Relaxed structures from a DFT study of these cases:
- a 2-atom Pd cluster on bare tetragonal W2N(001), of the β-Mo2N type
- a single Pd adatom on bare tetragonal W2N(001), of the β-Mo2N type
- a 3-atom Pd cluster on bare tetragonal W2N(001), of the β-Mo2N type
- a 4-atom Pd cluster on bare tetragonal W2N(001), of the β-Mo2N type
- a 5-atom Pd cluster on bare tetragonal W2N(001), of the β-Mo2N type
- a 6-atom Pd cluster on bare tetragonal W2N(001), of the β-Mo2N type

They can include metastable forms and reference structures, such as a clean host or a free molecule. Learned potentials proposed many of the starting structures, and made any amorphous part.

A slab (N32Pd3W64), relaxed in r2SCAN+rVV10 with the first 48 atoms held:
99
Lattice="12.1025 0 0 0 12.1025 0 0 0 24.8" pbc="T T F"
W 3.026 0 2
W 9.077 0 2
W 0 3.026 2
W 6.051 3.026 2
W 3.026 6.051 2
W 9.077 6.051 2
W 0 9.077 2
W 6.051 9.077 2
N 4.538 1.513 2.143
N 10.59 1.513 2.143
N 1.513 4.538 2.143
N 7.564 4.538 2.143
N 4.538 7.564 2.143
N 10.59 7.564 2.143
N 1.513 10.59 2.143
N 7.564 10.59 2.143
W 0 0 2.286
W 6.051 0 2.286
W 3.026 3.026 2.286
W 9.077 3.026 2.286
W 0 6.051 2.286
W 6.051 6.051 2.286
W 3.026 9.077 2.286
W 9.077 9.077 2.286
W 1.513 1.513 3.96
W 7.564 1.513 3.96
W 4.538 4.538 3.96
W 10.59 4.538 3.96
W 1.513 7.564 3.96
W 7.564 7.564 3.96
W 4.538 10.59 3.96
W 10.59 10.59 3.96
N 3.026 0 4.103
N 9.077 0 4.103
N 0 3.026 4.103
N 6.051 3.026 4.103
N 3.026 6.051 4.103
N 9.077 6.051 4.103
N 0 9.077 4.103
N 6.051 9.077 4.103
W 4.538 1.513 4.246
W 10.59 1.513 4.246
W 1.513 4.538 4.246
W 7.564 4.538 4.246
W 4.538 7.564 4.246
W 10.59 7.564 4.246
W 1.513 10.59 4.246
W 7.564 10.59 4.246
W 0.003 12.1 5.931
W 6.052 0.002 6.122
N 1.509 1.487 6.097
N 7.558 1.516 6.076
W 9.052 3.05 6.124
N 4.53 4.533 6.079
N 10.587 4.545 6.077
W 6.044 6.058 6.125
W 12.101 6.051 6.124
N 1.521 7.557 6.072
N 7.569 7.571 6.079
W 3.033 9.069 6.148
N 4.546 10.582 6.072
N 10.615 10.593 6.099
W 3.009 3.016 6.163
W 9.087 9.093 6.163
W 6.057 3.04 6.342
W 0.034 3.052 6.307
W 9.063 6.046 6.342
W 3.052 6.073 6.338
W 0.01 9.067 6.343
W 6.029 9.05 6.337
W 3.035 12.092 6.342
W 9.05 12.068 6.307
W 4.542 1.494 7.967
W 10.636 1.466 8.036
W 1.465 4.54 8.008
W 7.559 4.543 7.979
W 4.554 7.548 7.989
W 10.608 7.56 7.967
W 1.469 10.633 7.963
W 7.561 10.637 8.008
N 0.032 12.076 7.974
W 7.651 1.47 8.099
W 1.569 1.64 8.137
W 4.543 4.536 8.082
W 10.635 4.451 8.099
W 1.544 7.585 8.078
W 7.568 7.563 8.081
W 10.465 10.539 8.14
W 4.518 10.559 8.077
N 6.021 0.009 8.306
N 9.041 3.062 8.314
N 12.094 6.082 8.308
N 3.087 3.074 8.396
N 6.049 6.057 8.361
N 9.033 9.019 8.395
N 3.043 9.06 8.372
Pd 0 2.974 9.835
Pd 9.11 12.098 9.834
Pd 11.797 0.278 10.205

A slab (N32Pd3W64), relaxed in RPBE with the first 48 atoms held:
99
Lattice="12.1025 0 0 0 12.1025 0 0 0 24.8" pbc="T T F"
W 3.026 0 2
W 9.077 0 2
W 0 3.026 2
W 6.051 3.026 2
W 3.026 6.051 2
W 9.077 6.051 2
W 0 9.077 2
W 6.051 9.077 2
N 4.538 1.513 2.143
N 10.59 1.513 2.143
N 1.513 4.538 2.143
N 7.564 4.538 2.143
N 4.538 7.564 2.143
N 10.59 7.564 2.143
N 1.513 10.59 2.143
N 7.564 10.59 2.143
W 0 0 2.286
W 6.051 0 2.286
W 3.026 3.026 2.286
W 9.077 3.026 2.286
W 0 6.051 2.286
W 6.051 6.051 2.286
W 3.026 9.077 2.286
W 9.077 9.077 2.286
W 1.513 1.513 3.96
W 7.564 1.513 3.96
W 4.538 4.538 3.96
W 10.59 4.538 3.96
W 1.513 7.564 3.96
W 7.564 7.564 3.96
W 4.538 10.59 3.96
W 10.59 10.59 3.96
N 3.026 0 4.103
N 9.077 0 4.103
N 0 3.026 4.103
N 6.051 3.026 4.103
N 3.026 6.051 4.103
N 9.077 6.051 4.103
N 0 9.077 4.103
N 6.051 9.077 4.103
W 4.538 1.513 4.246
W 10.59 1.513 4.246
W 1.513 4.538 4.246
W 7.564 4.538 4.246
W 4.538 7.564 4.246
W 10.59 7.564 4.246
W 1.513 10.59 4.246
W 7.564 10.59 4.246
W 0 0 6.013
N 1.513 1.495 6.149
N 7.559 1.518 6.134
N 4.531 4.535 6.139
N 10.585 4.544 6.135
N 1.519 7.558 6.131
N 7.568 7.571 6.138
N 4.544 10.584 6.131
W 6.051 0.006 6.209
W 3.011 3.015 6.237
W 9.061 3.041 6.206
W 6.046 6.056 6.204
W 12.097 6.052 6.21
W 3.027 9.075 6.217
W 9.088 9.091 6.237
N 10.607 10.59 6.151
W 0.025 3.047 6.374
W 6.053 3.036 6.412
W 9.067 6.049 6.412
W 3.051 6.073 6.405
W 0.007 9.069 6.413
W 6.029 9.052 6.404
W 3.033 12.095 6.412
W 9.056 12.077 6.374
W 4.543 1.503 8.082
W 1.469 4.528 8.118
W 7.557 4.545 8.089
W 4.548 7.555 8.095
W 10.6 7.56 8.082
W 1.477 10.625 8.078
W 7.573 10.633 8.117
N 0.028 12.078 8.088
W 7.635 1.462 8.196
W 10.625 1.477 8.165
W 1.54 1.624 8.231
W 4.546 4.54 8.175
W 10.642 4.467 8.197
W 1.535 7.582 8.169
W 7.563 7.558 8.174
W 4.521 10.568 8.168
W 10.48 10.566 8.233
N 6.018 0.004 8.444
N 9.04 3.063 8.435
N 12.099 6.084 8.445
N 3.079 3.062 8.513
N 6.046 6.058 8.503
N 9.042 9.025 8.513
N 3.039 9.063 8.497
Pd 0.004 2.985 10.02
Pd 9.105 12.097 10.019
Pd 11.898 0.183 10.379

A slab (N32Pd4W64), relaxed in PBEsol with the first 48 atoms held:
100
Lattice="12.1025 0 0 0 12.1025 0 0 0 24.8" pbc="T T F"
W 3.026 0 2
W 9.077 0 2
W 0 3.026 2
W 6.051 3.026 2
W 3.026 6.051 2
W 9.077 6.051 2
W 0 9.077 2
W 6.051 9.077 2
N 4.538 1.513 2.143
N 10.59 1.513 2.143
N 1.513 4.538 2.143
N 7.564 4.538 2.143
N 4.538 7.564 2.143
N 10.59 7.564 2.143
N 1.513 10.59 2.143
N 7.564 10.59 2.143
W 0 0 2.286
W 6.051 0 2.286
W 3.026 3.026 2.286
W 9.077 3.026 2.286
W 0 6.051 2.286
W 6.051 6.051 2.286
W 3.026 9.077 2.286
W 9.077 9.077 2.286
W 1.513 1.513 3.96
W 7.564 1.513 3.96
W 4.538 4.538 3.96
W 10.59 4.538 3.96
W 1.513 7.564 3.96
W 7.564 7.564 3.96
W 4.538 10.59 3.96
W 10.59 10.59 3.96
N 3.026 0 4.103
N 9.077 0 4.103
N 0 3.026 4.103
N 6.051 3.026 4.103
N 3.026 6.051 4.103
N 9.077 6.051 4.103
N 0 9.077 4.103
N 6.051 9.077 4.103
W 4.538 1.513 4.246
W 10.59 1.513 4.246
W 1.513 4.538 4.246
W 7.564 4.538 4.246
W 4.538 7.564 4.246
W 10.59 7.564 4.246
W 1.513 10.59 4.246
W 7.564 10.59 4.246
W 6.04 6.044 5.932
N 1.515 1.515 6.07
N 7.571 1.507 6.073
W 9.112 2.993 6.134
N 10.601 4.529 6.073
N 4.533 4.553 6.084
W 0.002 6.047 6.119
N 1.506 7.574 6.063
N 7.552 7.551 6.099
W 3.008 9.104 6.14
W 9.082 9.077 6.143
N 4.529 10.598 6.077
N 10.592 10.586 6.069
W 0.007 12.1 6.117
W 6.051 12.101 6.111
W 3.029 3.033 6.154
W 9.095 0.017 6.324
W 0 3.018 6.328
W 6.006 2.99 6.285
W 2.989 6.026 6.308
W 9.115 6.087 6.279
W 0.023 9.095 6.323
W 6.062 9.091 6.294
W 3.009 12.09 6.326
W 4.596 1.529 8.01
W 10.597 1.498 7.98
W 1.511 4.559 7.977
W 7.556 4.554 8.001
N 6.026 6.05 7.957
W 10.552 7.498 8.007
W 4.582 7.554 7.971
W 7.496 10.547 8.003
W 1.506 10.599 7.983
W 1.515 1.507 8.065
W 7.515 1.629 8.089
W 4.489 4.419 8.117
W 10.496 4.593 8.09
W 1.559 7.561 8.058
W 7.684 7.677 8.136
W 4.566 10.495 8.096
W 10.6 10.609 8.062
N 0.013 0 8.344
N 9.131 2.982 8.311
N 0.026 6.047 8.291
N 2.986 9.093 8.334
N 9.156 9.15 8.343
N 6.054 12.1 8.253
N 2.966 2.984 8.367
Pd 6.099 3.233 9.83
Pd 8.953 6.025 9.808
Pd 6.029 8.884 9.818
Pd 6.208 6.053 10.087

A slab (N32Pd4W64), relaxed in PBEsol with the first 48 atoms held:
100
Lattice="12.1025 0 0 0 12.1025 0 0 0 24.8" pbc="T T F"
W 3.026 0 2
W 9.077 0 2
W 0 3.026 2
W 6.051 3.026 2
W 3.026 6.051 2
W 9.077 6.051 2
W 0 9.077 2
W 6.051 9.077 2
N 4.538 1.513 2.143
N 10.59 1.513 2.143
N 1.513 4.538 2.143
N 7.564 4.538 2.143
N 4.538 7.564 2.143
N 10.59 7.564 2.143
N 1.513 10.59 2.143
N 7.564 10.59 2.143
W 0 0 2.286
W 6.051 0 2.286
W 3.026 3.026 2.286
W 9.077 3.026 2.286
W 0 6.051 2.286
W 6.051 6.051 2.286
W 3.026 9.077 2.286
W 9.077 9.077 2.286
W 1.513 1.513 3.96
W 7.564 1.513 3.96
W 4.538 4.538 3.96
W 10.59 4.538 3.96
W 1.513 7.564 3.96
W 7.564 7.564 3.96
W 4.538 10.59 3.96
W 10.59 10.59 3.96
N 3.026 0 4.103
N 9.077 0 4.103
N 0 3.026 4.103
N 6.051 3.026 4.103
N 3.026 6.051 4.103
N 9.077 6.051 4.103
N 0 9.077 4.103
N 6.051 9.077 4.103
W 4.538 1.513 4.246
W 10.59 1.513 4.246
W 1.513 4.538 4.246
W 7.564 4.538 4.246
W 4.538 7.564 4.246
W 10.59 7.564 4.246
W 1.513 10.59 4.246
W 7.564 10.59 4.246
W 6.048 0.006 6.145
N 1.519 1.508 6.074
N 7.57 1.516 6.085
W 3.031 3.023 6.145
W 9.098 3.009 6.055
N 4.542 4.544 6.085
N 10.594 4.53 6.065
W 12.097 6.047 6.147
W 6.034 6.073 6.053
N 1.508 7.56 6.075
N 7.555 7.569 6.065
W 3.015 9.078 6.13
W 9.073 9.071 6.147
N 4.534 10.596 6.074
N 10.586 10.584 6.075
W 0.002 12.092 6.13
W 9.08 0.006 6.334
W 0.008 3.019 6.316
W 6.012 2.986 6.316
W 3.031 6.054 6.334
W 9.117 6.092 6.278
W 0.025 9.102 6.323
W 6.045 9.085 6.316
W 3.023 12.1 6.327
W 7.577 4.555 7.92
W 4.531 1.504 7.972
W 10.608 1.516 7.963
W 1.5 4.543 7.968
W 10.571 7.543 8.015
W 4.543 7.581 7.963
W 1.514 10.591 7.977
W 7.567 10.578 7.968
W 7.485 1.444 8.11
W 1.498 1.522 8.066
W 4.466 4.458 8.11
W 10.596 4.639 8.088
W 1.527 7.588 8.071
W 7.667 7.573 8.088
W 4.547 10.575 8.066
W 10.614 10.603 8.071
N 9.17 2.978 8.177
N 6.006 6.142 8.176
N 0.055 6.082 8.343
N 3.014 9.103 8.346
N 9.109 9.132 8.343
N 0.027 12.091 8.346
N 2.996 2.994 8.372
N 6.021 12.073 8.372
Pd 8.974 5.951 9.802
Pd 8.141 3.193 10.045
Pd 6.211 5.108 10.046
Pd 7.917 4.89 11.97

A slab (N32Pd4W64, net moment 0.1 μB), relaxed in r2SCAN+rVV10 with the first 48 atoms held:
100
Lattice="12.1025 0 0 0 12.1025 0 0 0 24.8" pbc="T T F"
W 3.026 0 2
W 9.077 0 2
W 0 3.026 2
W 6.051 3.026 2
W 3.026 6.051 2
W 9.077 6.051 2
W 0 9.077 2
W 6.051 9.077 2
N 4.538 1.513 2.143
N 10.59 1.513 2.143
N 1.513 4.538 2.143
N 7.564 4.538 2.143
N 4.538 7.564 2.143
N 10.59 7.564 2.143
N 1.513 10.59 2.143
N 7.564 10.59 2.143
W 0 0 2.286
W 6.051 0 2.286
W 3.026 3.026 2.286
W 9.077 3.026 2.286
W 0 6.051 2.286
W 6.051 6.051 2.286
W 3.026 9.077 2.286
W 9.077 9.077 2.286
W 1.513 1.513 3.96
W 7.564 1.513 3.96
W 4.538 4.538 3.96
W 10.59 4.538 3.96
W 1.513 7.564 3.96
W 7.564 7.564 3.96
W 4.538 10.59 3.96
W 10.59 10.59 3.96
N 3.026 0 4.103
N 9.077 0 4.103
N 0 3.026 4.103
N 6.051 3.026 4.103
N 3.026 6.051 4.103
N 9.077 6.051 4.103
N 0 9.077 4.103
N 6.051 9.077 4.103
W 4.538 1.513 4.246
W 10.59 1.513 4.246
W 1.513 4.538 4.246
W 7.564 4.538 4.246
W 4.538 7.564 4.246
W 10.59 7.564 4.246
W 1.513 10.59 4.246
W 7.564 10.59 4.246
W 6.051 6.052 5.981
W 0.001 0 6.123
W 6.052 0 6.074
N 1.518 1.515 6.077
N 7.57 1.5 6.078
W 9.109 2.99 6.149
N 10.597 4.527 6.081
N 4.549 4.552 6.088
W 0.001 6.05 6.101
N 1.505 7.576 6.082
N 7.555 7.553 6.088
N 4.533 10.604 6.078
N 10.586 10.587 6.077
W 3.026 3.027 6.154
W 2.994 9.112 6.151
W 9.076 9.077 6.154
W 9.094 0.019 6.347
W 6.003 2.981 6.291
W 12.085 3.006 6.344
W 2.981 6.005 6.294
W 9.122 6.1 6.294
W 0.016 9.095 6.346
W 6.095 9.121 6.29
W 3.008 12.085 6.348
W 4.623 1.549 8.001
W 10.601 1.499 7.985
W 1.556 4.61 8.006
W 7.541 4.56 7.982
N 6.05 6.051 8.034
W 4.559 7.544 7.983
W 10.545 7.49 8.004
W 1.498 10.6 7.985
W 7.481 10.551 8
W 1.492 1.494 8.077
W 7.536 1.686 8.1
W 4.416 4.402 8.126
W 10.469 4.599 8.1
W 1.639 7.505 8.1
W 7.681 7.701 8.127
W 4.566 10.419 8.101
W 10.602 10.614 8.078
N 6.052 0 8.207
N 0.002 6.052 8.257
N -0.001 -0.001 8.385
N 2.936 2.932 8.37
N 9.142 3 8.352
N 2.963 9.105 8.356
N 9.166 9.168 8.369
Pd 6.086 3.207 9.873
Pd 8.881 6.02 9.858
Pd 3.214 6.08 9.858
Pd 6.017 8.891 9.874

A slab (N32Pd4W64), relaxed in RPBE with the first 48 atoms held:
100
Lattice="12.1025 0 0 0 12.1025 0 0 0 24.8" pbc="T T F"
W 3.026 0 2
W 9.077 0 2
W 0 3.026 2
W 6.051 3.026 2
W 3.026 6.051 2
W 9.077 6.051 2
W 0 9.077 2
W 6.051 9.077 2
N 4.538 1.513 2.143
N 10.59 1.513 2.143
N 1.513 4.538 2.143
N 7.564 4.538 2.143
N 4.538 7.564 2.143
N 10.59 7.564 2.143
N 1.513 10.59 2.143
N 7.564 10.59 2.143
W 0 0 2.286
W 6.051 0 2.286
W 3.026 3.026 2.286
W 9.077 3.026 2.286
W 0 6.051 2.286
W 6.051 6.051 2.286
W 3.026 9.077 2.286
W 9.077 9.077 2.286
W 1.513 1.513 3.96
W 7.564 1.513 3.96
W 4.538 4.538 3.96
W 10.59 4.538 3.96
W 1.513 7.564 3.96
W 7.564 7.564 3.96
W 4.538 10.59 3.96
W 10.59 10.59 3.96
N 3.026 0 4.103
N 9.077 0 4.103
N 0 3.026 4.103
N 6.051 3.026 4.103
N 3.026 6.051 4.103
N 9.077 6.051 4.103
N 0 9.077 4.103
N 6.051 9.077 4.103
W 4.538 1.513 4.246
W 10.59 1.513 4.246
W 1.513 4.538 4.246
W 7.564 4.538 4.246
W 4.538 7.564 4.246
W 10.59 7.564 4.246
W 1.513 10.59 4.246
W 7.564 10.59 4.246
N 1.515 1.516 6.131
N 7.574 1.504 6.129
N 4.543 4.541 6.136
N 10.598 4.53 6.128
W 6.053 6.051 6.107
N 1.504 7.574 6.128
N 7.56 7.561 6.138
N 4.528 10.598 6.129
N 10.585 10.587 6.132
W 6.052 0 6.199
W 12.1 0.001 6.197
W 3.03 3.03 6.224
W 9.091 3.011 6.208
W 12.101 6.055 6.197
W 3.008 9.093 6.208
W 9.068 9.075 6.222
W 9.1 0.021 6.409
W 6.029 2.996 6.361
W 12.085 3.005 6.409
W 2.994 6.024 6.361
W 9.109 6.078 6.359
W 0.019 9.1 6.405
W 6.078 9.111 6.36
W 3.004 12.083 6.405
W 10.598 1.514 8.087
W 4.594 1.56 8.108
W 7.551 4.548 8.119
W 1.558 4.595 8.109
W 10.537 7.507 8.108
W 4.543 7.555 8.116
W 7.507 10.541 8.11
W 1.507 10.593 8.087
W 1.493 1.485 8.164
W 7.502 1.604 8.189
W 4.459 4.456 8.218
W 10.492 4.597 8.188
N 6.049 6.052 8.208
W 1.609 7.505 8.188
W 7.643 7.643 8.218
W 4.601 10.498 8.189
W 10.614 10.61 8.165
N 6.05 0 8.405
N 9.116 2.984 8.439
N 12.1 6.053 8.399
N 2.985 9.121 8.44
N 12.1 0 8.523
N 2.957 2.958 8.467
N 9.141 9.145 8.466
Pd 6.062 3.144 10.034
Pd 8.97 6.048 10.034
Pd 3.133 6.057 10.034
Pd 6.04 8.961 10.032

A slab (N32Pd4W64, net moment 0.1 μB), relaxed in r2SCAN+rVV10 with the first 48 atoms held:
100
Lattice="12.1025 0 0 0 12.1025 0 0 0 24.8" pbc="T T F"
W 3.026 0 2
W 9.077 0 2
W 0 3.026 2
W 6.051 3.026 2
W 3.026 6.051 2
W 9.077 6.051 2
W 0 9.077 2
W 6.051 9.077 2
N 4.538 1.513 2.143
N 10.59 1.513 2.143
N 1.513 4.538 2.143
N 7.564 4.538 2.143
N 4.538 7.564 2.143
N 10.59 7.564 2.143
N 1.513 10.59 2.143
N 7.564 10.59 2.143
W 0 0 2.286
W 6.051 0 2.286
W 3.026 3.026 2.286
W 9.077 3.026 2.286
W 0 6.051 2.286
W 6.051 6.051 2.286
W 3.026 9.077 2.286
W 9.077 9.077 2.286
W 1.513 1.513 3.96
W 7.564 1.513 3.96
W 4.538 4.538 3.96
W 10.59 4.538 3.96
W 1.513 7.564 3.96
W 7.564 7.564 3.96
W 4.538 10.59 3.96
W 10.59 10.59 3.96
N 3.026 0 4.103
N 9.077 0 4.103
N 0 3.026 4.103
N 6.051 3.026 4.103
N 3.026 6.051 4.103
N 9.077 6.051 4.103
N 0 9.077 4.103
N 6.051 9.077 4.103
W 4.538 1.513 4.246
W 10.59 1.513 4.246
W 1.513 4.538 4.246
W 7.564 4.538 4.246
W 4.538 7.564 4.246
W 10.59 7.564 4.246
W 1.513 10.59 4.246
W 7.564 10.59 4.246
W 9.095 3.01 6.031
W 6.035 6.07 6.024
N 1.522 1.509 6.08
N 7.575 1.519 6.092
N 4.546 4.549 6.093
N 10.591 4.522 6.073
N 1.502 7.557 6.084
N 7.548 7.565 6.074
W 3.015 9.079 6.137
N 4.535 10.599 6.08
N 10.583 10.579 6.084
W 0.003 12.091 6.137
W 6.05 0.008 6.151
W 3.034 3.024 6.151
W 12.091 6.046 6.157
W 9.072 9.065 6.158
W 0.004 3.014 6.332
W 6.012 2.986 6.334
W 9.122 6.096 6.296
W 0.033 9.11 6.343
W 6.04 9.081 6.332
W 3.016 12.092 6.346
W 9.087 0.013 6.352
W 3.039 6.06 6.352
W 7.576 4.554 7.93
W 4.527 1.501 7.969
W 10.598 1.531 7.967
W 1.498 4.544 7.966
W 4.558 7.571 7.966
W 10.581 7.554 8.015
W 1.515 10.592 7.986
W 7.569 10.576 7.966
W 7.462 1.429 8.126
W 1.49 1.525 8.081
N 9.169 2.996 8.147
W 4.453 4.437 8.126
W 10.618 4.671 8.102
N 6.024 6.142 8.138
W 1.545 7.594 8.087
W 7.7 7.594 8.102
W 4.551 10.565 8.081
W 10.619 10.621 8.087
N 2.985 2.985 8.404
N 0.075 6.102 8.375
N 3.022 9.105 8.375
N 9.129 9.152 8.377
N 0.029 12.098 8.375
N 6.011 12.062 8.403
Pd 8.967 5.942 9.828
Pd 8.067 3.147 10.056
Pd 6.162 5.079 10.055
Pd 7.88 4.876 11.989

A slab (N32Pd4W64), relaxed in RPBE with the first 48 atoms held:
100
Lattice="12.1025 0 0 0 12.1025 0 0 0 24.8" pbc="T T F"
W 3.026 0 2
W 9.077 0 2
W 0 3.026 2
W 6.051 3.026 2
W 3.026 6.051 2
W 9.077 6.051 2
W 0 9.077 2
W 6.051 9.077 2
N 4.538 1.513 2.143
N 10.59 1.513 2.143
N 1.513 4.538 2.143
N 7.564 4.538 2.143
N 4.538 7.564 2.143
N 10.59 7.564 2.143
N 1.513 10.59 2.143
N 7.564 10.59 2.143
W 0 0 2.286
W 6.051 0 2.286
W 3.026 3.026 2.286
W 9.077 3.026 2.286
W 0 6.051 2.286
W 6.051 6.051 2.286
W 3.026 9.077 2.286
W 9.077 9.077 2.286
W 1.513 1.513 3.96
W 7.564 1.513 3.96
W 4.538 4.538 3.96
W 10.59 4.538 3.96
W 1.513 7.564 3.96
W 7.564 7.564 3.96
W 4.538 10.59 3.96
W 10.59 10.59 3.96
N 3.026 0 4.103
N 9.077 0 4.103
N 0 3.026 4.103
N 6.051 3.026 4.103
N 3.026 6.051 4.103
N 9.077 6.051 4.103
N 0 9.077 4.103
N 6.051 9.077 4.103
W 4.538 1.513 4.246
W 10.59 1.513 4.246
W 1.513 4.538 4.246
W 7.564 4.538 4.246
W 4.538 7.564 4.246
W 10.59 7.564 4.246
W 1.513 10.59 4.246
W 7.564 10.59 4.246
N 1.519 1.509 6.14
N 7.57 1.518 6.146
W 9.091 3.02 6.134
N 4.544 4.544 6.146
N 10.595 4.531 6.123
W 6.046 6.065 6.136
N 1.506 7.559 6.14
N 7.556 7.569 6.124
N 4.535 10.596 6.14
N 10.584 10.583 6.14
W 6.053 0.008 6.223
W 3.033 3.027 6.223
W 12.093 6.044 6.226
W 3.017 9.076 6.211
W 9.07 9.068 6.226
W -0.001 12.094 6.211
W 9.083 0.009 6.422
W 0.006 3.016 6.403
W 6.026 3 6.409
W 3.034 6.058 6.422
W 9.101 6.076 6.366
W 0.027 9.104 6.408
W 6.041 9.082 6.403
W 3.022 12.099 6.413
W 4.531 1.506 8.08
W 10.604 1.517 8.08
W 1.502 4.541 8.08
W 7.571 4.544 8.114
W 10.571 7.545 8.123
W 4.542 7.579 8.08
W 1.514 10.591 8.092
W 7.567 10.578 8.08
W 7.487 1.448 8.221
W 1.498 1.523 8.174
W 4.473 4.461 8.22
W 10.587 4.643 8.192
W 1.53 7.591 8.178
W 7.668 7.56 8.192
W 4.548 10.576 8.174
W 10.616 10.607 8.178
N 9.157 2.985 8.307
N 6.009 6.131 8.309
N 2.996 2.994 8.527
N 0.057 6.081 8.486
N 3.018 9.104 8.506
N 9.106 9.134 8.486
N 0.026 12.095 8.506
N 6.019 12.073 8.527
Pd 8.987 5.96 10.016
Pd 8.052 3.092 10.289
Pd 6.12 5.02 10.288
Pd 7.916 4.889 12.259

A slab (N32Pd5W64), relaxed in PBEsol with the first 48 atoms held:
101
Lattice="12.1025 0 0 0 12.1025 0 0 0 24.8" pbc="T T F"
W 3.026 0 2
W 9.077 0 2
W 0 3.026 2
W 6.051 3.026 2
W 3.026 6.051 2
W 9.077 6.051 2
W 0 9.077 2
W 6.051 9.077 2
N 4.538 1.513 2.143
N 10.59 1.513 2.143
N 1.513 4.538 2.143
N 7.564 4.538 2.143
N 4.538 7.564 2.143
N 10.59 7.564 2.143
N 1.513 10.59 2.143
N 7.564 10.59 2.143
W 0 0 2.286
W 6.051 0 2.286
W 3.026 3.026 2.286
W 9.077 3.026 2.286
W 0 6.051 2.286
W 6.051 6.051 2.286
W 3.026 9.077 2.286
W 9.077 9.077 2.286
W 1.513 1.513 3.96
W 7.564 1.513 3.96
W 4.538 4.538 3.96
W 10.59 4.538 3.96
W 1.513 7.564 3.96
W 7.564 7.564 3.96
W 4.538 10.59 3.96
W 10.59 10.59 3.96
N 3.026 0 4.103
N 9.077 0 4.103
N 0 3.026 4.103
N 6.051 3.026 4.103
N 3.026 6.051 4.103
N 9.077 6.051 4.103
N 0 9.077 4.103
N 6.051 9.077 4.103
W 4.538 1.513 4.246
W 10.59 1.513 4.246
W 1.513 4.538 4.246
W 7.564 4.538 4.246
W 4.538 7.564 4.246
W 10.59 7.564 4.246
W 1.513 10.59 4.246
W 7.564 10.59 4.246
W 9.077 3.026 5.923
N 1.521 1.502 6.073
N 7.573 1.521 6.093
W 3.026 3.024 6.109
N 4.529 4.548 6.074
N 10.581 4.53 6.093
W 0.003 6.054 6.145
W 6.014 6.088 6.139
N 1.513 7.564 6.068
N 7.552 7.572 6.073
W 3.026 9.077 6.114
W 9.076 9.076 6.108
N 4.539 10.591 6.068
N 10.599 10.58 6.074
W 0.037 12.065 6.139
W 6.049 12.099 6.146
W 6.009 2.983 6.278
W 0.042 3.068 6.279
W 3.041 6.067 6.326
W 9.118 6.093 6.278
W 0.016 9.092 6.326
W 6.034 9.062 6.326
W 3.01 12.085 6.327
W 9.034 12.061 6.279
N 9.077 3.026 7.933
W 10.582 1.523 7.988
W 4.583 1.588 8.01
W 1.471 4.466 8.008
W 7.573 4.53 7.988
W 10.517 7.522 8.009
W 4.527 7.575 7.983
W 1.525 10.579 7.983
W 7.639 10.634 8.009
W 7.447 1.398 8.13
W 1.396 1.566 8.09
W 4.661 4.489 8.09
W 10.706 4.656 8.13
W 7.617 7.448 8.089
W 1.525 7.577 8.061
W 4.526 10.576 8.061
W 10.541 10.713 8.09
N 3.028 3.028 8.255
N 0.077 6.128 8.349
N 6.002 6.104 8.322
N 3.026 9.077 8.349
N 9.079 9.079 8.255
N 0.053 12.054 8.323
N 5.975 12.026 8.35
Pd 9.116 0.22 9.823
Pd 11.887 2.988 9.823
Pd 6.27 3.066 9.825
Pd 9.038 5.836 9.823
Pd 9.079 3.028 10.084

A slab (N32Pd5W64), relaxed in PBEsol with the first 48 atoms held:
101
Lattice="12.1025 0 0 0 12.1025 0 0 0 24.8" pbc="T T F"
W 3.026 0 2
W 9.077 0 2
W 0 3.026 2
W 6.051 3.026 2
W 3.026 6.051 2
W 9.077 6.051 2
W 0 9.077 2
W 6.051 9.077 2
N 4.538 1.513 2.143
N 10.59 1.513 2.143
N 1.513 4.538 2.143
N 7.564 4.538 2.143
N 4.538 7.564 2.143
N 10.59 7.564 2.143
N 1.513 10.59 2.143
N 7.564 10.59 2.143
W 0 0 2.286
W 6.051 0 2.286
W 3.026 3.026 2.286
W 9.077 3.026 2.286
W 0 6.051 2.286
W 6.051 6.051 2.286
W 3.026 9.077 2.286
W 9.077 9.077 2.286
W 1.513 1.513 3.96
W 7.564 1.513 3.96
W 4.538 4.538 3.96
W 10.59 4.538 3.96
W 1.513 7.564 3.96
W 7.564 7.564 3.96
W 4.538 10.59 3.96
W 10.59 10.59 3.96
N 3.026 0 4.103
N 9.077 0 4.103
N 0 3.026 4.103
N 6.051 3.026 4.103
N 3.026 6.051 4.103
N 9.077 6.051 4.103
N 0 9.077 4.103
N 6.051 9.077 4.103
W 4.538 1.513 4.246
W 10.59 1.513 4.246
W 1.513 4.538 4.246
W 7.564 4.538 4.246
W 4.538 7.564 4.246
W 10.59 7.564 4.246
W 1.513 10.59 4.246
W 7.564 10.59 4.246
W 12.093 0.009 5.97
W 3.035 9.067 5.965
N 1.496 1.51 6.089
N 7.553 1.514 6.072
W 9.061 3.041 6.121
N 4.539 4.528 6.073
N 10.589 4.55 6.073
W 6.066 6.037 6.122
N 1.529 7.567 6.089
N 7.575 7.564 6.073
N 4.535 10.573 6.09
N 10.592 10.606 6.088
W 3.017 3.013 6.154
W 0.007 6.065 6.156
W 9.09 9.084 6.154
W 6.038 12.096 6.155
W 3.054 0.029 6.29
W 9.07 0.006 6.324
W 12.095 3.032 6.325
W 6.079 3.054 6.321
W 3.03 6.043 6.324
W 9.049 6.024 6.322
W 12.074 9.048 6.29
W 6.059 9.071 6.324
N 12.033 0.062 8.019
W 4.505 1.478 8.014
W 10.591 1.511 7.959
W 1.513 4.539 7.969
W 7.562 4.538 7.988
W 4.535 7.568 7.958
W 10.624 7.599 8.018
N 3.085 9.01 8.014
W 7.564 10.588 7.969
W 1.633 1.526 8.119
W 7.58 1.517 8.065
W 10.582 4.52 8.066
W 4.544 4.554 8.065
W 1.391 7.545 8.118
W 7.545 7.555 8.065
W 10.576 10.468 8.117
W 1.515 10.588 8.067
W 4.555 10.709 8.12
N 9.054 3.045 8.339
N 6.069 6.03 8.343
N 6.108 0.029 8.361
N 3.055 3.081 8.36
N 12.07 5.992 8.361
N 9.019 9.044 8.358
Pd 0.059 9.131 9.858
Pd 2.984 12.056 9.856
Pd 2.864 9.261 10.049
Pd 0.192 11.935 10.05
Pd 1.523 10.594 11.741
